Relaxed point defects in C6Si8O7 (P-31m)

Each is one defect in a periodic cell, named by the atoms that it adds and removes. Nearby atoms may have rearranged, and its site needn't be the most stable one. Unless it was free, the lattice is the bulk crystal's, which may come from another functional.

One Si vacancy (C24O28Si31, charge +2), loosely relaxed in r2SCAN:
83
Lattice="0 0 10.5434 10.6463 0 0 5.3231 9.22 0" pbc="T T T"
C 2.802 1.778 0.689
C 8.123 7.439 0.691
C 7.933 1.551 0.828
C 5.286 3.092 0.794
C 7.968 4.607 0.756
C 13.288 4.609 0.76
C 10.613 6.124 0.796
C 13.26 7.669 0.832
C 10.642 9.216 0.795
C 10.612 3.059 0.852
C 5.291 6.154 0.852
C 10.525 -0.001 0.994
Si 7.063 3.093 1.449
Si 12.39 6.124 1.449
Si 4.458 1.494 1.475
Si 9.665 1.563 1.521
Si 12.378 3.083 1.478
Si 4.388 4.608 1.456
Si 9.713 4.608 1.457
Si 7.055 6.135 1.477
Si 9.779 7.717 1.474
Si 14.996 7.653 1.523
Si 12.383 9.219 1.47
O 0.969 0.016 2.171
O 4.542 1.322 3.097
O 1.894 3.259 3.095
O 7.178 3.312 3.068
O 4.172 4.6 3.081
O 9.494 4.616 3.082
O 12.503 5.906 3.069
O 7.216 5.958 3.095
O 9.864 7.894 3.096
O 12.163 9.219 3.098
O 9.702 1.365 3.165
O 15.046 7.85 3.166
Si 10.541 0.004 3.565
Si 7.965 4.617 3.687
Si 13.29 4.601 3.687
Si 10.638 9.217 3.706
O 0.229 0.002 5.175
O 7.971 4.593 5.267
O 13.295 4.63 5.268
O 10.626 9.216 5.286
Si 0.136 0 6.813
Si 7.987 4.592 6.846
Si 13.309 4.63 6.846
Si 10.662 9.218 6.866
O 3.452 3.307 7.441
O 8.774 5.916 7.441
O 0.861 1.302 7.528
O 6.11 1.32 7.464
O 8.758 3.277 7.463
O 6.462 4.618 7.461
O 11.785 4.603 7.462
O 3.434 5.945 7.465
O 6.181 7.915 7.525
O 11.434 7.896 7.465
O 9.138 9.218 7.496
O 14.596 9.219 7.509
Si 8.985 -0.001 9.141
Si 6.253 1.508 9.089
Si 3.598 3.144 9.057
Si 8.886 3.079 9.087
Si 6.25 4.619 9.086
Si 11.573 4.603 9.088
Si 3.563 6.141 9.09
Si 8.921 6.078 9.057
Si 11.576 7.71 9.09
Si 8.977 9.218 9.125
Si 0.902 1.525 9.163
Si 6.227 7.696 9.161
C 8.027 1.533 9.718
C 5.359 3.063 9.714
C 10.66 3.083 9.738
C 5.338 6.139 9.736
C 10.681 6.157 9.715
C 13.349 7.687 9.719
C 5.379 0 9.782
C 2.705 1.547 9.784
C 2.678 4.608 9.768
C 8 4.612 9.767
C 8.028 7.674 9.784
C 0.119 0.003 9.974

One Si vacancy (C24O28Si31, charge -2, atomic moments summing to 1.1 μB), loosely relaxed in r2SCAN:
83
Lattice="0 0 10.5434 10.6463 0 0 5.3231 9.22 0" pbc="T T T"
C 2.772 1.715 0.648
C 8.097 7.499 0.646
C 10.421 -0.001 0.698
C 5.352 3.078 0.849
C 10.653 3.074 0.841
C 2.67 4.626 0.797
C 7.992 4.59 0.796
C 5.332 6.146 0.841
C 10.672 6.139 0.847
C 10.654 9.219 0.776
C 7.979 1.541 0.873
C 13.301 7.675 0.873
Si 4.413 1.505 1.412
Si 1.803 3.046 1.423
Si 4.43 4.607 1.445
Si 9.75 4.609 1.447
Si 7.128 6.17 1.426
Si 9.737 7.712 1.412
Si 9.792 1.516 1.484
Si 7.115 3.092 1.462
Si 12.435 6.126 1.46
Si 4.467 7.703 1.484
Si 12.4 9.218 1.472
O 6.812 0.001 3.1
O 4.538 1.339 3.059
O 9.886 1.312 3.094
O 1.938 3.259 3.066
O 7.214 3.304 3.103
O 4.208 4.615 3.09
O 9.532 4.602 3.092
O 12.537 5.911 3.099
O 7.26 5.958 3.069
O 9.863 7.88 3.059
O 15.204 7.908 3.094
O 6.943 9.213 3.309
Si 5.264 0 3.657
Si 2.673 4.588 3.67
Si 7.996 4.629 3.67
Si 5.447 9.218 3.69
O 5.317 0 5.257
O 10.408 0.003 5.291
O 2.667 4.611 5.27
O 7.991 4.604 5.269
Si 5.334 0 6.848
Si 10.548 0.002 6.85
Si 2.679 4.636 6.861
Si 8.002 4.583 6.861
O 3.808 -0.001 7.43
O 9.035 0 7.507
O 6.096 1.326 7.459
O 11.337 1.321 7.457
O 8.724 3.237 7.465
O 3.5 3.351 7.452
O 6.473 4.627 7.462
O 11.797 4.591 7.464
O 8.823 5.867 7.451
O 14.046 5.982 7.468
O 6.017 7.906 7.458
O 11.42 7.894 7.459
Si 3.553 0.001 9.068
Si 8.891 0 9.146
Si 0.878 1.506 9.094
Si 6.201 1.515 9.106
Si 3.548 3.09 9.097
Si 8.86 3.084 9.113
Si 6.239 4.616 9.106
Si 11.561 4.604 9.108
Si 8.869 6.13 9.096
Si 14.184 6.137 9.116
Si 6.202 7.716 9.094
Si 11.524 7.706 9.106
C 2.667 1.541 9.632
C 7.99 7.68 9.632
C 5.315 0 9.748
C 5.333 3.076 9.721
C 10.648 3.07 9.71
C 10.655 6.145 9.719
C 5.327 6.15 9.71
C 0.017 0.001 9.774
C 7.985 1.538 9.751
C 2.667 4.609 9.772
C 7.99 4.611 9.771
C 13.307 7.683 9.751

One Si vacancy (C24O28Si31, charge -4), loosely relaxed in r2SCAN:
83
Lattice="0 0 10.5434 10.6463 0 0 5.3231 9.22 0" pbc="T T T"
C 10.185 0 0.545
C 2.813 1.805 0.536
C 8.127 7.434 0.55
C 5.315 0.001 0.758
C 10.663 3.058 0.822
C 7.995 4.555 0.811
C 13.316 4.67 0.813
C 5.341 6.161 0.824
C 7.93 1.57 0.933
C 5.357 3.104 0.871
C 10.677 6.118 0.87
C 13.254 7.653 0.935
Si 4.384 1.528 1.356
Si 9.77 1.482 1.442
Si 1.84 3.049 1.366
Si 4.429 4.634 1.439
Si 9.753 4.585 1.438
Si 7.162 6.175 1.367
Si 9.705 7.696 1.358
Si 15.094 7.737 1.442
Si 7.057 0.001 1.471
Si 7.097 3.103 1.491
Si 12.417 6.12 1.493
O 4.502 1.339 3.022
O 1.985 3.23 3.035
O 7.308 5.99 3.036
O 9.826 7.885 3.024
O 6.774 0.003 3.1
O 9.923 1.301 3.061
O 7.188 3.342 3.138
O 4.222 4.647 3.098
O 9.545 4.572 3.096
O 12.511 5.878 3.14
O 4.607 7.913 3.06
Si 5.22 0.002 3.63
O 1.61 0.004 3.738
Si 2.685 4.562 3.668
Si 8.008 4.657 3.665
Si 0.07 -0.001 3.786
O 5.337 0.002 5.237
O 2.697 4.587 5.277
O 8.016 4.629 5.275
O 15.419 9.215 5.327
Si 5.375 0 6.836
Si 2.716 4.65 6.88
Si 8.037 4.566 6.876
Si 15.714 9.217 6.888
O 3.841 -0.001 7.368
O 11.265 1.319 7.39
O 5.942 7.895 7.39
O 6.124 1.33 7.458
O 8.696 3.185 7.473
O 3.59 3.424 7.485
O 6.504 4.642 7.465
O 11.828 4.574 7.467
O 8.914 5.793 7.475
O 14.021 6.032 7.475
O 11.446 7.889 7.458
O 14.264 9.218 7.658
Si 0.906 1.49 9.025
Si 6.231 7.723 9.026
Si 8.88 9.216 9.005
Si 6.231 1.509 9.119
Si 8.865 3.063 9.132
Si 6.254 4.616 9.116
Si 11.577 4.601 9.117
Si 8.89 6.134 9.137
Si 14.189 6.153 9.135
Si 11.554 7.709 9.118
Si 3.565 3.079 9.15
Si 14.321 9.218 9.367
C 2.687 1.533 9.493
C 8.012 7.676 9.496
C 5.356 3.077 9.743
C 10.667 3.059 9.687
C 10.678 6.14 9.741
C 5.345 6.156 9.688
C 5.478 9.216 9.696
C 10.642 9.219 9.726
C 7.991 1.547 9.818
C 2.68 4.616 9.785
C 8.005 4.602 9.783
C 13.313 7.67 9.82

One Si vacancy (C24O28Si31, charge +1, atomic moments summing to 0.5 μB), loosely relaxed in r2SCAN:
83
Lattice="0 0 10.5434 10.6463 0 0 5.3231 9.22 0" pbc="T T T"
C 2.79 1.748 0.683
C 8.114 7.466 0.684
C 5.318 -0.001 0.784
C 7.937 1.553 0.833
C 5.319 3.09 0.815
C 7.978 4.618 0.77
C 13.298 4.598 0.772
C 10.642 6.128 0.813
C 13.261 7.666 0.835
C 10.616 3.061 0.865
C 5.293 6.155 0.866
C 10.513 -0.001 1.005
Si 4.451 1.512 1.45
Si 7.077 3.11 1.449
Si 12.4 6.109 1.449
Si 7.055 0 1.46
Si 9.665 1.568 1.528
Si 12.39 3.068 1.466
Si 4.399 4.599 1.457
Si 9.722 4.618 1.457
Si 7.067 6.148 1.466
Si 14.991 7.649 1.529
Si 9.775 7.708 1.45
O 0.946 0.007 2.201
O 6.832 0.001 3.09
O 4.535 1.324 3.08
O 1.904 3.245 3.093
O 7.193 3.32 3.076
O 4.182 4.592 3.088
O 9.505 4.627 3.088
O 12.515 5.897 3.076
O 7.225 5.971 3.093
O 9.858 7.897 3.08
O 9.68 1.367 3.176
O 15.013 7.848 3.177
Si 10.512 0 3.571
Si 5.303 0.001 3.687
Si 2.652 4.587 3.685
Si 7.975 4.63 3.685
O 5.516 9.217 5.184
O 5.309 0 5.272
O 7.976 4.604 5.27
O 13.301 4.619 5.27
Si 5.433 9.218 6.824
Si 5.342 0 6.857
Si 2.674 4.621 6.854
Si 7.996 4.6 6.854
O 3.469 3.306 7.442
O 8.79 5.917 7.442
O 0.833 1.301 7.527
O 6.113 1.322 7.456
O 8.76 3.277 7.464
O 6.471 4.628 7.465
O 11.795 4.593 7.465
O 3.436 5.944 7.466
O 6.158 7.915 7.527
O 11.437 7.898 7.456
O 9.14 9.219 7.472
O 14.572 9.216 7.516
Si 3.631 0 9.105
Si 6.245 1.516 9.086
Si 3.596 3.116 9.066
Si 8.89 3.088 9.095
Si 6.26 4.62 9.097
Si 11.582 4.599 9.097
Si 3.567 6.132 9.097
Si 8.919 6.102 9.066
Si 11.568 7.705 9.086
Si 0.912 1.513 9.17
Si 6.235 7.705 9.17
Si 14.299 9.219 9.154
C 2.706 1.546 9.74
C 8.021 1.536 9.719
C 5.36 3.071 9.712
C 10.663 3.073 9.74
C 5.341 6.145 9.739
C 10.683 6.149 9.711
C 8.031 7.675 9.743
C 13.343 7.683 9.721
C 5.368 0.001 9.766
C 2.684 4.603 9.767
C 8.008 4.616 9.766
C 0.103 0 9.984

One Si vacancy (C24O28Si31, charge -1, atomic moments summing to 0.5 μB), loosely relaxed in r2SCAN:
83
Lattice="0 0 10.5434 10.6463 0 0 5.3231 9.22 0" pbc="T T T"
C 2.779 1.719 0.669
C 8.091 7.506 0.663
C 15.734 9.214 0.698
C 5.33 0 0.785
C 5.334 3.085 0.835
C 10.645 3.067 0.845
C 2.664 4.61 0.786
C 7.986 4.605 0.785
C 10.653 6.135 0.832
C 5.321 6.151 0.844
C 7.973 1.543 0.858
C 13.289 7.669 0.861
Si 4.444 1.509 1.437
Si 4.419 4.612 1.45
Si 9.74 4.608 1.449
Si 9.76 7.715 1.437
Si 9.773 1.519 1.486
Si 1.777 3.06 1.451
Si 7.105 3.096 1.456
Si 12.422 6.121 1.456
Si 7.099 6.16 1.45
Si 15.089 7.697 1.486
Si 12.401 9.218 1.475
O 1.589 0.004 3.144
O 6.821 0.002 3.102
O 4.548 1.339 3.075
O 9.866 1.316 3.095
O 1.922 3.261 3.083
O 7.206 3.306 3.092
O 4.197 4.613 3.089
O 9.522 4.608 3.088
O 12.523 5.91 3.091
O 7.244 5.955 3.082
O 9.869 7.884 3.074
O 15.19 7.908 3.093
Si 0.123 0.002 3.657
Si 5.28 0.002 3.675
Si 2.664 4.594 3.675
Si 7.989 4.624 3.675
O 5.312 0.001 5.27
O 10.511 0.002 5.275
O 7.987 4.603 5.269
O 13.307 4.615 5.269
Si 10.599 -0.001 6.841
Si 7.992 4.591 6.856
Si 13.317 4.63 6.857
Si 10.657 9.219 6.856
O 3.479 3.328 7.441
O 8.795 5.896 7.443
O 9.08 -0.001 7.491
O 6.095 1.325 7.463
O 11.381 1.312 7.473
O 8.733 3.257 7.465
O 6.465 4.626 7.46
O 11.79 4.59 7.461
O 14.053 5.967 7.467
O 6.056 7.903 7.47
O 11.422 7.895 7.462
O 9.131 9.216 7.456
Si 3.578 0.002 9.091
Si 0.878 1.514 9.107
Si 6.208 1.515 9.104
Si 3.558 3.108 9.078
Si 8.864 3.08 9.107
Si 6.24 4.615 9.101
Si 11.563 4.601 9.101
Si 8.878 6.112 9.079
Si 14.185 6.137 9.109
Si 6.196 7.701 9.103
Si 11.531 7.703 9.103
Si 14.217 9.218 9.125
C 2.676 1.548 9.675
C 7.989 1.535 9.74
C 5.334 3.075 9.712
C 10.648 3.073 9.716
C 5.325 6.143 9.716
C 10.654 6.143 9.712
C 7.992 7.676 9.681
C 13.31 7.683 9.743
C 2.667 4.609 9.767
C 7.991 4.609 9.766
C 5.345 9.218 9.783
C 10.651 9.218 9.761

One Si vacancy (C24O28Si31, charge -3, atomic moments summing to 0.5 μB), loosely relaxed in r2SCAN:
83
Lattice="0 0 10.5434 10.6463 0 0 5.3231 9.22 0" pbc="T T T"
C 2.826 1.822 0.556
C 8.14 7.412 0.564
C 10.439 0.001 0.691
C 10.682 3.078 0.836
C 8.018 4.544 0.816
C 13.342 4.678 0.819
C 5.361 6.143 0.837
C 10.649 9.219 0.755
C 7.995 1.53 0.887
C 5.389 3.082 0.872
C 10.71 6.138 0.871
C 13.318 7.691 0.889
Si 4.401 1.522 1.371
Si 1.855 3.072 1.386
Si 7.18 6.151 1.389
Si 9.721 7.698 1.372
Si 7.074 0 1.461
Si 9.821 1.521 1.48
Si 7.14 3.077 1.483
Si 4.455 4.614 1.452
Si 9.776 4.607 1.452
Si 12.462 6.144 1.483
Si 4.498 7.7 1.48
O 4.521 1.34 3.029
O 1.973 3.261 3.048
O 9.846 7.881 3.03
O 6.792 0.003 3.086
O 9.923 1.313 3.088
O 7.238 3.297 3.128
O 4.235 4.631 3.104
O 9.558 4.588 3.104
O 12.562 5.92 3.128
O 7.294 5.957 3.05
O 4.599 7.907 3.088
O 6.971 9.218 3.513
Si 5.237 0.002 3.631
Si 0.124 -0.001 3.73
Si 2.697 4.584 3.676
Si 8.019 4.633 3.674
O 5.325 0.002 5.236
O 2.688 4.593 5.282
O 8.007 4.62 5.28
O 15.583 9.219 5.293
Si 5.338 -0.001 6.832
Si 15.79 9.219 6.845
Si 2.699 4.635 6.882
Si 8.019 4.581 6.879
O 11.263 1.319 7.43
O 5.942 7.9 7.43
O 9.13 9.217 7.385
O 6.095 1.327 7.453
O 8.702 3.207 7.471
O 3.547 3.397 7.502
O 6.485 4.634 7.473
O 11.81 4.581 7.474
O 8.867 5.822 7.495
O 14.024 6.012 7.473
O 11.42 7.893 7.452
O 14.289 9.218 7.522
Si 8.842 9.217 9.022
Si 6.179 1.514 9.106
Si 11.499 1.503 9.064
Si 8.843 3.083 9.125
Si 6.226 4.609 9.117
Si 11.55 4.608 9.118
Si 14.166 6.135 9.127
Si 6.177 7.715 9.065
Si 11.503 7.703 9.106
Si 3.518 3.066 9.169
Si 8.842 6.149 9.159
Si 14.18 9.218 9.16
C 2.629 1.516 9.535
C 7.953 7.697 9.538
C 5.326 3.071 9.745
C 10.636 3.069 9.705
C 5.314 6.149 9.705
C 10.648 6.146 9.743
C 10.61 9.218 9.726
C 7.967 1.536 9.765
C 7.976 4.601 9.792
C 13.298 4.618 9.795
C 13.29 7.682 9.767
C 15.96 9.219 9.758

One C vacancy (C23O28Si32, charge +2), loosely relaxed in r2SCAN:
83
Lattice="0 0 10.5434 10.6463 0 0 5.3231 9.22 0" pbc="T T T"
C 5.321 0.002 0.773
C 7.967 1.538 0.808
C 2.67 1.557 0.805
C 5.325 3.077 0.821
C 10.659 3.09 0.808
C 2.664 4.615 0.774
C 7.988 4.609 0.773
C 5.337 6.133 0.806
C 10.647 6.147 0.822
C 7.992 7.667 0.805
C 13.29 7.687 0.81
Si 1.818 0.002 1.321
Si 9.735 1.581 1.329
Si 4.411 7.639 1.332
Si 4.459 1.519 1.45
Si 7.062 0.003 1.452
Si 1.794 3.106 1.451
Si 7.103 3.107 1.451
Si 4.409 4.601 1.451
Si 9.732 4.623 1.452
Si 7.118 6.117 1.451
Si 12.425 6.117 1.451
Si 9.782 7.705 1.451
O 1.469 0.007 2.917
O 9.9 1.277 2.926
O 4.584 7.941 2.928
O 6.857 0.003 3.079
O 4.556 1.327 3.077
O 1.896 3.282 3.079
O 7.221 3.287 3.079
O 4.192 4.613 3.078
O 9.516 4.609 3.079
O 7.219 5.942 3.079
O 12.544 5.936 3.078
O 9.88 7.899 3.078
Si 10.644 0.002 3.64
Si 5.323 0.003 3.682
Si 2.662 4.611 3.682
Si 7.985 4.613 3.681
O 0.001 0.003 5.263
O 5.323 0.003 5.262
O 7.986 4.612 5.261
O 13.309 4.614 5.262
Si 5.324 0.003 6.841
Si 7.986 4.613 6.84
Si 13.309 4.615 6.841
Si 0.003 0.003 6.886
O 3.789 0.003 7.443
O 6.09 1.328 7.444
O 3.428 3.289 7.444
O 8.753 3.284 7.444
O 6.456 4.616 7.443
O 11.778 4.612 7.444
O 8.75 5.939 7.443
O 14.075 5.944 7.445
O 11.415 7.9 7.445
O 9.175 0.001 7.605
O 0.741 1.28 7.6
O 6.065 7.944 7.599
Si 3.585 0.004 9.071
Si 6.188 1.521 9.071
Si 3.545 3.107 9.071
Si 8.853 3.109 9.072
Si 6.239 4.603 9.07
Si 11.561 4.624 9.071
Si 8.868 6.121 9.07
Si 14.177 6.119 9.073
Si 11.511 7.707 9.072
Si 8.835 0.004 9.203
Si 11.554 1.576 9.2
Si 6.232 7.65 9.198
C 5.327 0.004 9.749
C 2.681 1.539 9.712
C 7.979 1.558 9.715
C 5.324 3.079 9.699
C 10.634 3.091 9.715
C 7.983 4.618 9.748
C 13.306 4.61 9.748
C 5.312 6.136 9.715
C 10.646 6.149 9.7
C 8.003 7.688 9.712
C 13.302 7.67 9.717
C 0.004 0.006 10.521

One C vacancy (C23O28Si32, charge -2), loosely relaxed in r2SCAN:
83
Lattice="0 0 10.5434 10.6463 0 0 5.3231 9.22 0" pbc="T T T"
C 10.602 0.106 0.805
C 7.869 1.487 0.807
C 2.589 1.598 0.839
C 5.295 3.08 0.845
C 8.047 4.538 0.766
C 2.72 4.664 0.787
C 10.651 6.052 0.821
C 5.377 6.179 0.84
C 7.968 7.692 0.839
C 13.299 7.69 0.843
C 10.577 9.186 0.79
Si 7.093 3.077 1.419
Si 4.449 4.658 1.439
Si 7.185 6.084 1.429
Si 12.425 6.121 1.436
Si 9.755 7.616 1.44
Si 15.094 7.741 1.446
Si 12.344 9.2 1.431
Si 1.711 0.049 1.45
Si 4.382 1.53 1.451
Si 9.62 1.673 1.546
Si 12.351 3.246 1.549
Si 9.978 4.095 1.476
O 1.488 0.033 3.095
O 4.52 1.304 3.09
O 7.223 3.267 3.063
O 9.589 4.491 3.11
O 4.304 4.738 3.084
O 7.314 5.915 3.067
O 12.572 5.932 3.084
O 4.564 7.839 3.091
O 9.866 7.859 3.086
O 12.142 9.202 3.08
O 9.74 1.236 3.178
O 2.153 3.273 3.183
Si 8.061 4.565 3.643
Si 2.786 4.672 3.698
Si 10.612 9.196 3.668
Si 15.927 9.185 3.693
O 7.958 4.613 5.244
O 2.82 4.741 5.287
O 5.324 9.121 5.285
O 10.616 9.21 5.267
Si 7.932 4.606 6.836
Si 5.295 0.004 6.862
Si 2.736 4.694 6.871
Si 5.335 9.177 6.872
O 0.833 1.248 7.428
O 8.601 3.233 7.401
O 6.403 4.667 7.446
O 11.852 4.771 7.415
O 8.745 5.904 7.447
O 9.125 0.003 7.463
O 6.041 1.338 7.452
O 3.427 3.323 7.462
O 3.535 5.988 7.482
O 6.07 7.848 7.485
O 11.404 7.913 7.456
O 9.09 9.217 7.457
Si 8.88 3.093 9.047
Si 3.55 0.012 9.106
Si 8.889 0.02 9.106
Si 6.191 1.527 9.097
Si 11.492 1.572 9.073
Si 3.519 3.111 9.108
Si 6.234 4.623 9.097
Si 11.539 4.605 9.055
Si 3.552 6.144 9.127
Si 8.867 6.107 9.095
Si 6.195 7.712 9.127
Si 11.51 7.697 9.101
C 10.629 3.11 9.472
C 7.97 1.545 9.689
C 2.638 1.556 9.712
C 5.312 3.083 9.706
C 7.988 4.598 9.741
C 10.649 6.145 9.7
C 5.334 6.159 9.731
C 7.985 7.684 9.704
C 13.302 7.695 9.71
C 5.309 0.003 9.759
C 10.635 0.032 9.775
C 13.303 4.628 9.759

One C vacancy (C23O28Si32, charge -4), loosely relaxed in r2SCAN:
83
Lattice="0 0 10.5434 10.6463 0 0 5.3231 9.22 0" pbc="T T T"
C 2.694 1.533 0.82
C 7.99 1.498 0.82
C 5.343 3.067 0.85
C 2.667 4.592 0.788
C 8.003 4.621 0.789
C 10.623 6.171 0.823
C 5.311 9.198 0.796
C 10.652 9.217 0.803
C 5.324 6.133 0.876
C 7.977 7.688 0.857
C 13.308 7.66 0.853
Si 1.734 0.038 1.43
Si 4.434 1.521 1.429
Si 7.176 3.082 1.43
Si 4.4 4.592 1.436
Si 7.122 6.114 1.438
Si 12.403 6.081 1.427
Si 4.451 7.697 1.441
Si 9.769 7.685 1.433
Si 12.422 9.218 1.427
Si 9.918 1.761 1.5
Si 12.096 3.091 1.486
Si 9.904 4.358 1.499
O 1.512 0.001 3.085
O 6.86 0 3.088
O 4.559 1.33 3.09
O 7.245 3.297 3.084
O 4.217 4.601 3.085
O 12.55 5.915 3.081
O 7.185 5.955 3.089
O 4.561 7.84 3.091
O 9.882 7.897 3.092
O 9.796 1.261 3.174
O 1.94 3.241 3.166
O 9.519 4.713 3.173
Si 5.328 0.004 3.658
Si 2.679 4.582 3.66
Si 7.99 4.647 3.664
Si 15.941 9.19 3.668
O 5.327 0.004 5.269
O 2.775 4.685 5.266
O 7.857 4.672 5.27
O 5.341 9.069 5.274
Si 5.326 0.005 6.869
Si 7.873 4.633 6.862
Si 2.735 4.698 6.859
Si 5.363 9.113 6.866
O 0.915 1.141 7.415
O 8.505 3.245 7.409
O 11.863 4.854 7.404
O 6.055 1.346 7.458
O 3.412 3.32 7.458
O 6.355 4.709 7.479
O 8.722 5.914 7.459
O 3.566 5.971 7.476
O 6.062 7.763 7.484
O 11.45 7.926 7.459
O 9.125 9.183 7.46
O 14.475 9.204 7.462
Si 11.535 4.599 9.046
Si 3.56 0.015 9.118
Si 8.91 0.023 9.116
Si 6.212 1.532 9.114
Si 11.513 1.557 9.059
Si 3.51 3.105 9.115
Si 8.894 3.093 9.052
Si 6.232 4.629 9.138
Si 3.551 6.127 9.135
Si 8.867 6.113 9.114
Si 6.191 7.703 9.143
Si 11.525 7.7 9.115
C 10.648 3.086 9.252
C 2.654 1.543 9.697
C 7.992 1.551 9.696
C 5.317 3.081 9.711
C 10.651 6.151 9.696
C 7.987 7.686 9.718
C 13.315 7.692 9.714
C 5.325 0.009 9.769
C 10.652 0.021 9.766
C 7.997 4.602 9.757
C 13.29 4.617 9.755
C 5.325 6.152 9.767

One C vacancy (C23O28Si32, charge +1, atomic moments summing to 0.5 μB), loosely relaxed in r2SCAN:
83
Lattice="0 0 10.5434 10.6463 0 0 5.3231 9.22 0" pbc="T T T"
C 5.27 0.002 0.767
C 2.612 1.545 0.761
C 7.914 1.535 0.84
C 10.612 3.035 0.838
C 5.278 3.081 0.824
C 7.944 4.61 0.779
C 13.267 4.614 0.779
C 10.598 6.143 0.824
C 5.288 6.188 0.839
C 7.934 7.679 0.761
C 13.236 7.687 0.841
Si 1.595 0.002 1.12
Si 4.381 1.508 1.438
Si 12.405 3.082 1.443
Si 7.081 6.141 1.442
Si 9.703 7.716 1.438
Si 7 0.001 1.453
Si 9.622 1.578 1.539
Si 7.046 3.113 1.457
Si 4.367 4.617 1.452
Si 9.691 4.607 1.452
Si 12.368 6.11 1.457
Si 14.944 7.643 1.545
O 1.258 0.002 2.748
O 6.812 0.003 3.083
O 4.506 1.323 3.072
O 1.899 3.26 3.077
O 7.18 3.313 3.085
O 4.173 4.626 3.086
O 9.497 4.598 3.085
O 12.501 5.911 3.085
O 7.222 5.963 3.076
O 9.827 7.904 3.072
O 9.741 1.344 3.16
O 15.061 7.876 3.166
Si 5.278 0.003 3.677
Si 10.542 0 3.674
Si 7.965 4.626 3.687
Si 13.288 4.598 3.687
O 0.063 0.001 5.268
O 5.331 0.001 5.259
O 7.979 4.608 5.27
O 13.302 4.621 5.27
Si 5.371 0.002 6.844
Si 0.075 0.003 6.879
Si 2.684 4.628 6.856
Si 8.006 4.601 6.856
O 3.835 0.003 7.425
O 6.14 1.325 7.449
O 3.485 3.32 7.44
O 8.807 5.909 7.44
O 11.463 7.901 7.449
O 0.827 1.326 7.488
O 8.757 3.266 7.463
O 6.478 4.64 7.463
O 11.802 4.589 7.464
O 14.079 5.962 7.464
O 6.15 7.902 7.489
O 9.255 0.002 7.621
Si 3.637 0.004 9.056
Si 0.968 1.538 9.116
Si 6.261 1.514 9.082
Si 3.611 3.112 9.068
Si 8.904 3.093 9.096
Si 6.284 4.619 9.097
Si 11.607 4.61 9.099
Si 3.581 6.136 9.098
Si 8.933 6.116 9.067
Si 6.291 7.69 9.117
Si 11.584 7.714 9.083
Si 9.02 0.004 9.256
C 5.375 0.004 9.745
C 8.045 1.538 9.743
C 2.746 1.558 9.663
C 5.384 3.079 9.703
C 10.687 3.065 9.729
C 10.706 6.149 9.704
C 5.365 6.162 9.729
C 8.068 7.67 9.664
C 13.368 7.689 9.744
C 2.713 4.611 9.756
C 8.036 4.617 9.756
C 0.236 0.006 10.017

One C vacancy (C23O28Si32, charge -1, atomic moments summing to 0.5 μB), loosely relaxed in r2SCAN:
83
Lattice="0 0 10.5434 10.6463 0 0 5.3231 9.22 0" pbc="T T T"
C 10.632 0.092 0.794
C 7.932 1.522 0.811
C 2.601 1.572 0.829
C 5.304 3.073 0.835
C 8.041 4.541 0.762
C 2.68 4.635 0.781
C 10.661 6.054 0.818
C 5.362 6.166 0.833
C 7.981 7.68 0.834
C 13.306 7.69 0.839
C 10.611 9.189 0.783
Si 7.095 3.078 1.432
Si 4.431 4.631 1.443
Si 7.167 6.093 1.436
Si 12.436 6.122 1.443
Si 9.765 7.629 1.449
Si 15.098 7.734 1.447
Si 12.379 9.214 1.441
Si 1.735 0.023 1.45
Si 4.4 1.523 1.452
Si 9.701 1.646 1.539
Si 12.361 3.177 1.54
Si 9.894 4.276 1.475
O 1.507 0.023 3.089
O 4.528 1.305 3.087
O 7.22 3.277 3.071
O 9.552 4.555 3.111
O 4.268 4.688 3.083
O 7.271 5.928 3.072
O 12.563 5.927 3.084
O 4.569 7.854 3.088
O 9.882 7.865 3.086
O 12.158 9.217 3.082
O 9.786 1.26 3.163
O 2.073 3.267 3.171
Si 8.021 4.59 3.663
Si 2.751 4.652 3.701
Si 10.627 9.203 3.675
Si 15.95 9.189 3.697
O 7.948 4.626 5.255
O 2.78 4.704 5.285
O 5.332 9.14 5.283
O 10.629 9.211 5.268
Si 7.937 4.612 6.844
Si 5.305 -0.001 6.86
Si 2.713 4.673 6.869
Si 5.336 9.188 6.87
O 0.822 1.266 7.432
O 8.626 3.246 7.408
O 11.828 4.738 7.418
O 3.775 0.003 7.456
O 9.126 0.005 7.462
O 6.064 1.328 7.452
O 3.421 3.311 7.459
O 6.41 4.659 7.453
O 8.745 5.912 7.452
O 3.506 5.973 7.475
O 6.076 7.858 7.478
O 11.4 7.899 7.457
Si 8.881 3.093 9.048
Si 3.553 0.01 9.098
Si 8.891 0.018 9.1
Si 6.193 1.525 9.091
Si 11.492 1.569 9.074
Si 3.519 3.106 9.1
Si 6.226 4.621 9.096
Si 11.536 4.598 9.056
Si 3.546 6.142 9.114
Si 8.863 6.114 9.094
Si 6.195 7.711 9.116
Si 11.513 7.7 9.098
C 10.628 3.103 9.534
C 7.974 1.546 9.696
C 2.641 1.551 9.711
C 5.311 3.079 9.701
C 7.984 4.602 9.745
C 10.646 6.143 9.707
C 5.327 6.158 9.724
C 7.984 7.684 9.702
C 13.304 7.695 9.707
C 5.311 0.003 9.756
C 10.639 0.026 9.772
C 13.3 4.623 9.758
